Relaxed surfaces of CaNaSb3O9 (R-3)

Miller indices refer to the conventional cell with roughly a = 5.3 Å, c = 46.2 Å. A slab's termination, or an adsorbate's site, needn't be the most stable one. Unless it was free, the lattice is the bulk crystal's, which may come from another functional.

A (0001) slab (2 Ca, 2 Na, 18 O and 6 Sb atoms), relaxed in PBEsol:
28
Lattice="5.2888 0 0 -2.6444 4.5802 0 0 0 29.4667" pbc="T T F"
Na 0 0 7.778
O 2.056 0 8.583
O -1.028 1.78 8.583
O 1.616 2.8 8.583
Sb 2.644 1.527 9.719
Sb 0 3.053 9.717
O 3.373 0 10.813
O 0.958 1.659 10.813
O -1.686 2.921 10.813
Ca 0 0 12.237
O 1.948 0 13.634
O -0.974 1.687 13.634
O 1.671 2.893 13.634
Sb 2.644 1.527 14.734
Sb 0 3.053 14.733
O 3.341 0 15.832
O 0.974 1.687 15.832
O -1.67 2.893 15.832
Ca 0 0 17.229
O 1.916 0 18.654
O -0.958 1.659 18.654
O 1.687 2.921 18.654
Sb 2.644 1.527 19.749
Sb 0 3.053 19.748
O 3.233 0 20.883
O 1.028 1.781 20.883
O -1.616 2.8 20.883
Na 0 0 21.689

A (1 0 -1 10) slab (8 Ca, 8 Na, 72 O and 24 Sb atoms), relaxed in PBEsol:
112
Lattice="5.2888 0 0 0 21.6776 0 0 0 27.6953" pbc="T T F"
O 3.671 2.244 7.505
O 1.134 17.234 7.886
O 4.58 21.188 7.854
O 0.921 2.922 8.129
O 3.819 10.374 8.114
O 5.017 7.643 8.239
O 2.035 14.48 8.155
Sb 5.167 1.216 8.324
Na 5.285 5.017 8.61
O 3.645 17.926 8.584
Sb 2.617 16.172 8.681
O 1.047 11.153 8.828
Sb 0.05 9.353 8.923
Ca 2.78 20.212 8.86
O 1.678 0.638 9.022
Sb 2.579 2.457 9.117
Na 2.896 7.004 9.07
Ca 0.241 13.475 9.15
O 4.426 15.586 9.315
O 3.131 4.396 9.375
Sb 0.043 17.389 9.513
O 1.802 8.871 9.746
Sb 2.755 10.647 9.747
O 0.709 19.259 9.837
O 4.235 1.653 10.01
O 3.457 12.494 10.122
O 1.677 16.518 10.377
O 0.962 5.613 10.644
O 4.306 9.606 10.574
O 1.837 2.79 10.972
O 3.608 20.423 11.017
Sb 2.57 4.617 11.297
O 1.046 13.659 11.302
O 3.577 6.355 11.38
O 4.569 17.691 11.353
O 2.076 10.896 11.625
Sb 5.285 19.535 11.681
O 0.951 21.286 11.899
Na 2.629 8.356 11.998
Sb 2.716 12.745 11.992
Ca 5.266 1.817 12.113
O 4.259 3.987 12.174
O 3.656 14.53 12.2
Sb 5.222 5.757 12.347
Na 0.077 10.134 12.493
Ca 2.7 16.735 12.491
O 1.654 18.876 12.599
O 0.547 7.614 12.742
Sb 2.632 20.616 12.759
O 1.595 4.838 13.038
O 4.357 12.146 12.956
Sb 0.064 13.891 13.044
O 3.333 0.785 13.069
O 4.293 19.697 13.416
O 0.783 15.708 13.46
O 1.663 12.872 13.685
O 3.625 8.806 14.01
O 4.506 5.97 14.235
O 0.996 1.981 14.28
O 1.955 20.893 14.626
Sb 5.224 7.787 14.651
O 0.932 9.531 14.74
O 3.694 16.84 14.657
Sb 2.657 1.062 14.936
O 4.742 14.064 14.953
O 3.634 2.802 15.096
Ca 2.589 4.943 15.204
Na 5.212 11.544 15.203
Sb 0.067 15.921 15.349
O 1.633 7.148 15.495
O 1.03 17.691 15.521
Ca 0.023 19.86 15.582
Sb 2.573 8.933 15.703
Na 2.66 13.322 15.697
O 4.338 0.391 15.796
Sb 0.004 2.143 16.015
O 3.213 10.782 16.07
O 0.72 3.987 16.342
O 1.712 15.323 16.315
O 4.242 8.018 16.393
Sb 2.719 17.061 16.399
O 1.681 1.255 16.678
O 3.452 18.888 16.723
O 0.983 12.071 17.121
O 4.327 16.064 17.052
O 3.611 5.16 17.318
O 1.832 9.184 17.573
O 1.054 20.024 17.686
O 4.58 2.419 17.858
Sb 2.534 11.031 17.949
O 3.487 12.806 17.949
Sb 5.246 4.289 18.182
O 2.158 17.281 18.32
O 0.863 6.092 18.38
Ca 5.048 8.202 18.546
Na 2.393 14.674 18.625
Sb 2.71 19.22 18.578
O 3.611 21.039 18.673
Ca 2.509 1.466 18.835
Sb 5.239 12.325 18.773
O 4.242 10.524 18.867
Sb 2.671 5.506 19.014
O 1.644 3.752 19.111
Na 0.004 16.661 19.086
Sb 0.122 20.462 19.371
O 3.254 7.197 19.54
O 0.272 14.035 19.457
O 1.469 11.304 19.582
O 4.368 18.756 19.567
O 0.709 0.49 19.841
O 4.155 4.444 19.809
O 1.618 19.434 20.19

A (01-18) slab (6 Ca, 6 Na, 54 O and 18 Sb atoms), relaxed in PBEsol:
84
Lattice="5.2888 0 0 0 19.647 0 0 0 25.4639" pbc="T T F"
O 0.265 7.467 7.494
O 1.415 4.684 7.632
Na 2.417 8.334 7.813
O 3.25 0.787 8.041
O 4.15 17.655 8.069
Sb 5.165 5.789 8.218
O 1.7 10.958 8.426
O 0.798 13.734 8.375
O 4.138 4.057 8.463
Sb 2.663 18.807 8.727
O 1.636 17.057 8.84
O 3.423 6.491 8.921
Ca 5.001 1.888 9.034
O 4.403 10.432 9.077
Sb 0.188 12.117 9.063
Sb 2.459 4.792 9.321
O 0.863 19.461 9.326
Ca 2.515 14.855 9.406
O 3.696 12.809 9.735
Sb 5.238 17.7 9.704
O 1.77 2.958 9.86
O 0.849 5.856 9.924
Na 0.059 8.438 9.889
Sb 2.783 11.041 10.082
O 4.591 15.876 10.245
O 2.214 9.172 10.527
O 3.603 18.664 10.452
O 1.118 11.957 10.798
O 4.186 1.935 11.223
O 3.137 4.705 11.213
O 1.668 14.874 11.585
O 0.705 17.624 11.571
Sb 2.489 2.876 11.722
Na 5.192 5.63 11.914
O 3.543 10.884 11.933
O 4.443 8.053 12.004
Sb 5.28 15.843 12.124
O 1.511 1.194 12.207
Sb 2.791 9.079 12.445
O 4.319 14.137 12.535
O 0.892 3.678 12.621
Ca 2.563 18.736 12.552
O 1.752 7.427 12.843
Ca 0.081 12.016 12.912
O 3.614 16.614 12.929
Sb 5.142 2.026 13.018
O 1.133 9.91 13.257
Sb 2.653 14.908 13.34
O 4.391 0.221 13.531
O 3.491 3.052 13.46
Na 2.741 5.475 13.55
Sb 0.155 8.229 13.742
O 1.939 13.128 13.893
O 0.976 15.877 13.879
O 3.747 9.17 14.241
O 4.796 6.4 14.251
O 1.526 18.794 14.666
O 0.43 1.933 14.937
O 4.331 12.088 15.012
O 3.342 14.876 15.219
Sb 5.15 0.064 15.382
O 1.795 5.249 15.54
Na 2.586 2.667 15.575
O 0.874 8.147 15.604
O 4.238 17.942 15.729
Sb 2.695 13.052 15.76
Sb 0.186 6.313 16.142
O 1.781 11.29 16.138
Ca 0.129 15.897 16.058
O 3.53 0.673 16.387
Ca 2.932 9.216 16.43
Sb 2.456 18.635 16.401
O 4.51 4.614 16.543
O 1.009 13.695 16.623
Sb 5.27 11.945 16.737
O 0.944 0.147 17.038
O 3.795 7.048 17.001
O 1.846 17.018 17.089
Sb 2.769 5.316 17.246
O 4.683 10.318 17.423
O 3.784 13.097 17.395
Na 0.228 2.771 17.651
O 1.229 6.421 17.832
O 2.379 3.637 17.97

A (11-20) slab (8 Ca, 8 Na, 72 O and 24 Sb atoms), relaxed in PBEsol with the first 44 atoms held:
112
Lattice="9.1604 0 0 3.0535 15.3891 0 0 0 25.0435" pbc="T T F"
O 4.601 3.912 10.482
O 7.636 14.291 10.502
O 7.664 9.243 10.593
Sb 6.107 0.004 11.2
Ca 9.16 2.498 11.2
Sb 3.053 4.957 11.2
Sb 6.107 5.058 11.2
Na 9.16 7.223 11.2
Na 3.053 8.166 11.2
Sb 6.107 10.331 11.2
Sb 9.16 10.432 11.2
Ca 3.053 12.891 11.2
Sb 6.107 15.385 11.2
O 4.55 6.146 11.806
O 4.578 1.099 11.897
O 7.613 11.477 11.917
O 4.732 11.477 12.145
O 1.687 1.099 12.171
O 7.476 1.099 12.175
O 1.78 6.146 12.193
O 7.41 6.146 12.245
O 10.556 11.477 12.181
O 9.384 9.243 12.799
O 2.901 3.912 12.899
O 6.238 3.912 12.863
O 5.853 9.243 12.851
O 5.947 14.291 12.872
O 9.319 14.291 12.869
O 9.181 3.912 13.126
O 3.056 14.291 13.146
O 3.084 9.243 13.238
Sb 1.527 0.004 13.844
Ca 4.58 2.498 13.844
Sb 7.634 4.957 13.844
Sb 1.527 5.058 13.844
Na 4.58 7.223 13.844
Na 7.634 8.166 13.844
Sb 10.687 10.331 13.844
Sb 4.58 10.432 13.844
Ca 7.634 12.891 13.844
Sb 10.687 15.385 13.844
O 9.158 1.099 14.542
O 9.13 6.146 14.45
O 3.033 11.477 14.562
O 9.491 9.907 7.196
O 5.725 9.268 7.37
O 6.243 3.856 7.583
O 2.932 3.982 7.591
O 5.973 14.29 7.591
O 9.313 14.351 7.579
O 3.055 14.094 7.832
O 9.167 3.522 8.033
Na 7.767 8.774 8.088
O 3.04 8.992 8.062
Na 4.471 6.921 8.207
Ca 7.681 13.073 8.517
Ca 4.565 2.642 8.55
Sb 7.614 4.626 8.574
Sb 1.516 4.686 8.573
Sb 4.603 10.121 8.57
Sb 10.692 10.196 8.553
Sb 4.605 15.073 8.575
Sb 10.682 15.106 8.581
O 9.124 5.999 8.654
O 9.178 0.942 9.048
O 3.093 11.401 8.993
O 2.819 1.029 9.493
O 6.357 1.054 9.508
O 2.701 6.042 9.545
O 6.418 6.022 9.46
O 5.949 11.373 9.462
O 9.413 11.5 9.545
O 10.394 9.171 10.226
O 1.652 3.811 10.344
O 4.796 9.165 10.269
O 4.732 14.196 10.335
O 10.548 14.217 10.334
O 7.522 3.866 10.387
O 2.902 1.193 14.708
O 6.246 1.172 14.71
O 9.272 11.523 14.657
O 5.982 11.578 14.7
O 2.838 6.225 14.774
O 6.4 6.218 14.817
O 7.381 3.889 15.498
O 4.933 9.347 15.498
O 10.438 14.335 15.536
O 1.684 4.016 15.581
O 10.376 9.367 15.583
O 4.815 14.36 15.551
O 7.616 14.447 15.996
O 4.541 3.988 16.05
O 7.671 9.39 16.39
Sb 3.029 0.316 16.468
Sb 6.112 0.283 16.463
Ca 9.113 2.316 16.527
Sb 6.102 5.193 16.49
Sb 3.03 5.268 16.474
Sb 6.117 10.703 16.471
Sb 9.18 10.763 16.469
Ca 3.068 12.748 16.493
Na 3.163 8.468 16.836
O 4.594 6.397 16.981
Na 9.027 6.615 16.955
O 7.627 11.867 17.01
O 4.579 1.295 17.212
O 7.482 1.038 17.464
O 1.661 1.1 17.453
O 4.702 11.407 17.453
O 10.551 11.534 17.461
O 1.908 6.121 17.673
O 7.303 5.482 17.847

A (11-26) slab (10 Ca, 10 Na, 90 O and 30 Sb atoms), relaxed in PBEsol with the first 66 atoms held:
140
Lattice="9.1604 0 0 3.0535 16.2725 0 0 0 29.3379" pbc="T T F"
O 5.976 9.676 11.825
O 9.313 9.687 11.791
Na 9.16 5.112 12.015
O 7.664 7.219 12.098
O 4.55 3.896 12.238
Sb 4.58 13.698 12.169
Sb 10.687 13.69 12.167
Na 3.053 6.003 12.321
O 2.901 1.429 12.546
O 6.238 1.44 12.512
O 1.78 3.771 12.604
O 7.41 3.754 12.653
O 9.181 1.355 12.761
Sb 6.107 8.051 13.025
Ca 7.634 16.056 12.98
Sb 9.16 8.147 13.058
O 3.051 14.506 13.185
O 4.738 12.113 13.39
O 10.527 12.111 13.393
O 5.949 14.416 13.448
O 9.321 14.417 13.444
O 7.636 12.022 13.652
Sb 7.634 2.109 13.779
Sb 1.527 2.205 13.812
Ca 3.053 10.473 13.857
O 7.613 8.902 14.076
O 5.853 6.486 14.233
O 9.384 6.503 14.184
O 4.732 8.828 14.292
O 10.556 8.816 14.325
Na 4.58 4.253 14.516
O 3.084 6.36 14.599
O 9.13 3.037 14.739
Sb 6.107 12.831 14.668
Sb 9.16 12.838 14.67
Na 7.634 5.144 14.822
O 1.658 0.581 15.012
O 7.482 0.569 15.046
O 6.36 2.911 15.105
O 2.83 2.894 15.154
O 4.601 0.495 15.262
Sb 1.527 7.192 15.526
Ca 3.053 15.197 15.481
Sb 4.58 7.288 15.559
O 7.631 13.647 15.686
O 5.947 11.252 15.894
O 9.319 11.253 15.89
O 4.741 13.558 15.945
O 10.529 13.557 15.948
O 3.056 11.163 16.153
Sb 3.053 1.25 16.28
Sb 6.107 1.346 16.313
Ca 7.634 9.613 16.358
O 3.033 8.042 16.577
O 1.273 5.626 16.734
O 4.804 5.643 16.685
O 5.976 7.957 16.826
O 9.313 7.968 16.792
Na 9.16 3.393 17.017
O 7.664 5.5 17.1
O 4.55 2.178 17.24
Sb 4.58 11.979 17.171
Sb 10.687 11.971 17.168
Na 3.053 4.285 17.323
O 5.955 15.982 17.547
O 9.292 15.994 17.513
O 6.172 2.931 7.513
O 2.963 2.955 7.524
O 9.15 2.084 8.033
Ca 4.575 1.195 8.076
Na 4.543 4.504 8.434
O 5.902 15.922 8.392
O 9.367 15.937 8.409
Sb 7.624 3.218 8.65
Sb 1.506 3.233 8.655
O 9.141 4.526 8.845
O 7.635 13.601 8.842
O 5.762 9.105 9.094
O 9.52 9.093 9.084
Na 7.642 7.967 9.393
O 3.073 8.015 9.569
Sb 6.169 14.632 9.705
Sb 9.091 14.638 9.711
O 2.632 4.38 9.947
O 6.503 4.414 9.893
O 1.677 2 10.174
O 7.5 2.066 10.225
O 4.602 2.224 10.242
Sb 4.589 8.89 10.498
Sb 10.696 8.853 10.476
Ca 9.15 0.528 10.579
O 5.91 12.98 10.833
O 9.352 12.981 10.833
O 7.626 15.425 10.794
O 4.715 15.256 10.922
O 10.545 15.256 10.93
O 3.055 12.885 11.205
Sb 3.048 2.952 11.278
Sb 6.117 3.058 11.307
O 3.044 9.841 11.405
Ca 7.627 11.32 11.402
O 4.817 7.337 11.695
O 10.412 7.314 11.709
O 1.802 2.082 17.629
O 7.397 2.06 17.643
Ca 7.64 14.35 17.936
O 3.063 15.829 17.933
Sb 6.097 6.339 18.031
Sb 9.166 6.445 18.059
O 3.052 12.784 18.132
O 4.722 10.413 18.408
O 10.552 10.414 18.415
O 7.641 10.245 18.544
O 5.915 12.688 18.505
O 9.357 12.69 18.505
Sb 7.625 0.507 18.84
Ca 3.064 8.869 18.758
Sb 1.518 0.544 18.861
O 7.612 7.173 19.096
O 4.714 7.331 19.113
O 10.537 7.397 19.163
O 5.711 4.982 19.445
O 9.582 5.016 19.391
Sb 6.176 11.032 19.627
Sb 9.099 11.037 19.633
O 9.141 1.382 19.769
Na 4.571 1.43 19.945
O 6.452 0.292 20.244
O 2.694 0.304 20.254
O 3.073 4.871 20.493
O 7.633 12.068 20.495
Sb 1.548 6.164 20.683
Sb 4.59 6.179 20.688
Na 7.671 4.892 20.904
O 5.901 9.732 20.929
O 9.366 9.747 20.946
O 3.064 7.313 21.305
Ca 7.639 8.202 21.262
O 9.251 6.442 21.814
O 6.042 6.465 21.825

A (2-1-16) slab (10 Ca, 10 Na, 90 O and 30 Sb atoms), relaxed in PBEsol:
140
Lattice="9.1604 0 0 3.0535 16.2725 0 0 0 28.4014" pbc="T T F"
O 5.057 5.402 7.216
O 1.404 5.228 7.268
O 7.824 7.382 8.233
Ca 3.319 8.678 8.2
Na 3.283 4.557 8.312
O 7.832 4.784 8.299
Sb 6.315 6.054 8.382
Sb 9.352 6.075 8.359
O 5.712 10.631 8.487
O 9.321 10.79 8.521
O 2.987 10.717 8.819
O 1.453 7.639 8.851
O 5.148 7.691 8.906
O 3.028 13.173 9.201
Na 9.007 2.086 9.26
Sb 4.581 11.883 9.292
Sb 10.599 11.888 9.308
O 1.479 0.189 9.409
O 7.471 0.248 9.383
Ca 7.603 9.814 9.68
O 4.453 2.348 9.842
O 5.778 13.376 9.761
O 9.527 13.462 9.827
O 7.54 16.071 9.952
Sb 2.949 1.014 10.212
Sb 5.996 1.06 10.187
O 5.969 5.682 10.297
O 9.554 5.754 10.283
O 3.239 5.964 10.508
O 1.815 2.657 10.632
Ca 2.941 15.222 10.639
O 7.145 2.659 10.715
Sb 1.661 7.186 10.811
Sb 4.777 7.22 10.812
O 3.216 8.523 10.883
O 4.698 11.473 11.206
O 10.571 11.493 11.232
O 9.461 8.585 11.316
O 7.641 11.657 11.289
O 6.148 8.553 11.369
Na 7.775 5.038 11.489
Na 4.469 4.044 11.611
Sb 6.098 12.908 11.664
Sb 9.168 12.923 11.698
O 6.128 0.742 12.136
O 7.624 14.138 12.061
O 2.868 0.832 12.167
O 9.089 0.93 12.186
O 4.709 14.231 12.25
O 10.543 14.251 12.298
Sb 7.524 2.118 12.609
Sb 1.442 2.241 12.552
Ca 3.105 10.477 12.561
O 1.467 6.742 12.734
O 4.899 6.704 12.717
O 9.024 3.452 12.761
O 7.794 6.818 13.073
O 6.211 3.532 13.157
O 2.748 3.589 13.22
Sb 6.243 8.061 13.326
Sb 9.287 8.148 13.264
Ca 7.587 16.022 13.518
O 7.743 9.373 13.606
O 5.947 12.355 13.586
O 9.33 12.364 13.612
O 4.823 9.424 13.842
O 10.683 9.426 13.903
O 3.05 12.429 13.873
Na 3.165 5.959 14.033
Sb 4.569 13.69 14.18
Sb 10.698 13.698 14.221
Na 9.049 5.157 14.369
O 1.531 1.69 14.498
O 3.057 14.959 14.529
O 7.391 1.692 14.559
O 4.471 1.743 14.796
O 5.938 15.025 14.789
O 9.321 15.034 14.815
Ca 7.681 11.366 14.884
Sb 2.927 2.968 15.138
Sb 5.971 3.055 15.075
O 9.466 7.527 15.182
O 6.003 7.584 15.244
O 4.42 4.297 15.329
O 3.19 7.663 15.64
O 1.586 4.374 15.668
O 7.315 4.412 15.685
Ca 9.109 0.639 15.84
Sb 10.772 8.874 15.85
Sb 4.69 8.997 15.792
O 4.724 13.137 16.103
O 3.125 10.185 16.216
O 9.346 10.284 16.234
O 10.558 13.157 16.151
O 6.086 10.373 16.265
O 7.644 13.25 16.341
Sb 6.099 14.465 16.703
Sb 9.169 14.48 16.737
Na 7.744 7.072 16.791
Na 4.439 6.078 16.912
O 6.066 2.563 17.033
O 2.753 2.531 17.086
O 7.626 15.731 17.113
O 4.697 15.895 17.169
O 10.57 15.916 17.195
O 8.998 2.593 17.518
Sb 1.392 3.929 17.591
Sb 7.437 3.895 17.59
O 5.068 8.456 17.687
O 10.399 8.459 17.77
Ca 3.166 12.166 17.762
O 8.975 5.151 17.893
O 2.66 5.362 18.119
O 6.245 5.434 18.105
Sb 6.218 10.055 18.215
Sb 9.265 10.102 18.19
O 7.728 11.317 18.449
O 7.76 8.768 18.56
O 5.74 13.926 18.575
O 9.49 14.013 18.64
Ca 4.611 1.302 18.721
O 4.743 10.868 19.018
O 10.735 10.927 18.993
Na 3.207 9.03 19.141
Sb 4.669 15.5 19.093
Sb 10.686 15.505 19.109
O 3.079 14.216 19.201
O 7.066 3.425 19.495
O 9.227 0.398 19.583
O 1.601 3.476 19.55
O 2.893 0.326 19.88
O 6.502 0.485 19.915
Sb 2.862 5.041 20.042
Sb 5.899 5.061 20.019
O 4.382 6.332 20.102
Na 8.931 6.559 20.09
Ca 8.895 2.438 20.202
O 4.39 3.734 20.169
O 1.649 5.887 21.134
O 7.157 5.714 21.185

A (2-1-19) slab (10 Ca, 10 Na, 90 O and 30 Sb atoms), relaxed in PBEsol:
140
Lattice="9.1604 0 0 -1.5267 17.3135 0 0 0 26.8339" pbc="T T F"
O 1.266 0.765 7.734
O 4.905 0.352 7.985
Na 3.269 15.292 8.043
Ca 3.132 4.236 8.225
O 5.728 6.188 8.24
O 0.192 6.352 8.199
O 7.553 2.866 8.337
O 4.733 12.001 8.329
O 1.474 12.089 8.269
O 7.659 14.227 8.423
O 2.989 6.354 8.478
O 3.035 8.831 8.555
Sb 0.01 1.745 8.654
O 7.742 0.346 8.828
Sb 6.129 1.477 8.804
Sb 1.44 7.588 8.823
Sb 4.583 7.55 8.824
Sb 0.042 13.051 8.93
O 4.894 3.113 8.955
O 1.231 3.358 8.97
O 7.706 11.747 8.974
Sb 6.16 12.971 8.993
O 5.789 9.082 9.073
O 0.32 9.176 9.117
Na 2.909 0.097 9.208
O 5.069 14.687 9.225
O 1.173 14.785 9.18
Ca 7.614 5.626 9.517
Ca 3.059 11.126 9.628
Na 7.452 16.008 9.898
O 0.263 1.608 10.606
O 5.898 1.548 10.751
O 3.092 4.426 10.791
O 1.399 7.437 10.782
O 4.678 7.418 10.776
O 7.632 7.609 10.837
O 3.087 1.849 10.875
O 0.14 13.117 10.912
Sb 1.52 3.11 10.968
Sb 4.643 3.12 10.96
Sb 6.089 8.903 11.026
O 6.033 13.08 10.973
O 3.065 13.232 10.987
O 3.074 15.814 11.047
Sb 0.002 8.927 11.055
Sb 1.532 14.54 11.139
Sb 4.612 14.513 11.15
O 6 4.516 11.31
O 0.163 4.571 11.253
O 7.614 10.165 11.269
O 4.711 10.298 11.415
O 1.374 10.322 11.456
O 0.203 15.997 11.515
O 5.903 15.966 11.624
Na 7.738 1.07 12.044
Ca 3.067 6.658 12.262
Na 4.561 0.309 12.428
Ca 7.674 12.244 12.407
O 4.776 2.867 12.923
O 1.341 2.964 12.929
O 0.154 8.637 13.032
O 5.915 8.61 12.999
O 7.688 3.077 13.249
Sb 0.002 4.45 13.245
O 4.686 14.295 13.166
O 1.427 14.405 13.153
Sb 6.118 4.311 13.343
O 3.05 8.748 13.272
O 7.599 5.679 13.402
Sb 1.536 10.041 13.433
Sb 4.571 10.046 13.401
O 7.669 14.408 13.432
Sb -0.011 15.776 13.491
O 3.057 11.338 13.562
Sb 6.105 15.637 13.589
O 7.579 17.01 13.585
O 4.68 5.682 13.681
O 1.421 5.792 13.668
O 5.953 11.45 13.802
O 0.192 11.477 13.835
O 4.765 17.123 13.905
O 1.331 17.22 13.911
Na 3.072 2.464 14.406
Ca 7.593 7.843 14.427
Ca 3.04 13.429 14.572
Na -0.104 1.703 14.79
O 0.204 4.121 15.21
O 5.904 4.09 15.319
O 1.396 9.789 15.419
O 4.733 9.764 15.378
O 0.107 15.571 15.524
O 7.653 9.922 15.565
O 5.944 15.515 15.58
Sb 4.575 5.547 15.695
Sb 1.495 5.574 15.684
O 3.033 4.273 15.787
O 3.042 6.855 15.846
Sb 0.018 11.184 15.808
Sb 6.105 11.16 15.778
O 0.074 7.007 15.861
O 5.967 6.97 15.922
Sb 1.464 16.967 15.874
Sb 4.587 16.977 15.865
O 4.546 0.924 15.959
O 7.636 12.478 15.997
O 3.015 15.661 16.043
O 1.736 1.225 16.083
O 4.708 12.65 16.052
O 1.429 12.669 16.058
O 7.371 1.165 16.228
Na 7.815 4.079 16.936
Ca 3.048 8.961 17.205
Ca 7.654 14.461 17.317
Na 4.724 2.676 17.625
O 1.038 5.4 17.609
O 4.934 5.302 17.654
O 5.787 10.911 17.717
Sb -0.053 7.116 17.841
O 0.318 11.005 17.761
Sb 6.065 7.036 17.904
O 7.561 8.34 17.86
O 4.876 16.729 17.863
O 1.213 16.974 17.878
Sb 1.505 1.296 18.03
O -0.108 2.428 18.005
Sb 1.524 12.537 18.01
Sb 4.667 12.499 18.011
Sb 7.623 1.029 18.18
O 3.072 11.256 18.279
O 7.609 5.86 18.411
O 3.118 13.733 18.356
O 1.374 8.086 18.505
O -1.446 17.221 18.497
O 4.633 7.998 18.565
O 5.915 13.735 18.635
O 0.379 13.899 18.593
Ca 2.975 15.851 18.609
O 2.729 2.421 18.849
Na 2.838 4.795 18.79
O 6.368 2.008 19.1
